Relaxed crystal structures

CoMoO3(SeO3)·H2O (P-1), relaxed in r2SCAN+U:
{"group": "P-1", "cell": {"a": 4.973, "b": 6.62, "c": 8.878, "alpha": 91.01, "beta": 97.73, "gamma": 110.08}, "sites": [["Co", "1a", 0, 0, 0], ["Co", "1h", 0.5, 0.5, 0.5], ["Mo", "2i", 0.2054, 0.9052, 0.6055], ["H", "2i", 0.3839, 0.3647, 0.1361], ["H", "2i", 0.463, 0.741, 0.9814], ["Se", "2i", 0.1409, 0.6887, 0.2415], ["O", "2i", 0.1455, 0.958, 0.7863], ["O", "2i", 0.1637, 0.1897, 0.5104], ["O", "2i", 0.2161, 0.7846, 0.0737], ["O", "2i", 0.2686, 0.6618, 0.6047], ["O", "2i", 0.3345, 0.5263, 0.2776], ["O", "2i", 0.3678, 0.9148, 0.3712], ["O", "2i", 0.3565, 0.2569, 0.0531]]}

CoSeO4·H2O (C2/c), relaxed in r2SCAN+U:
{"group": "C2/c", "cell": {"a": 7.064, "b": 8.056, "c": 7.698, "beta": 118.55}, "sites": [["Co", "4b", 0, 0.5, 0], ["Se", "4e", 0, 0.1632, 0.25], ["O", "8f", 0.1843, 0.0475, 0.4234], ["O", "8f", 0.1171, 0.2808, 0.1518], ["O", "4e", 0, 0.6302, 0.25], ["H", "8f", 0.1279, 0.7027, 0.2988]]}

CoO(OH) (Pnma), relaxed in r2SCAN+U:
{"group": "Pbnm", "cell": {"a": 4.242, "b": 9.371, "c": 2.843}, "sites": [["Co", "4c", 0.0394, 0.8654, 0.25], ["O", "4c", 0.6918, 0.1917, 0.25], ["O", "4c", 0.2079, 0.057, 0.25], ["H", "4c", 0.4433, 0.1042, 0.25]]}

RhO(OH) (Pnma), no spin, relaxed in r2SCAN+U:
{"group": "Pbnm", "cell": {"a": 4.457, "b": 10.057, "c": 3.095}, "sites": [["Rh", "4c", 0.0365, 0.8707, 0.25], ["O", "4c", 0.6844, 0.1887, 0.25], ["O", "4c", 0.2089, 0.0567, 0.25], ["H", "4c", 0.5087, 0.1227, 0.25]]}
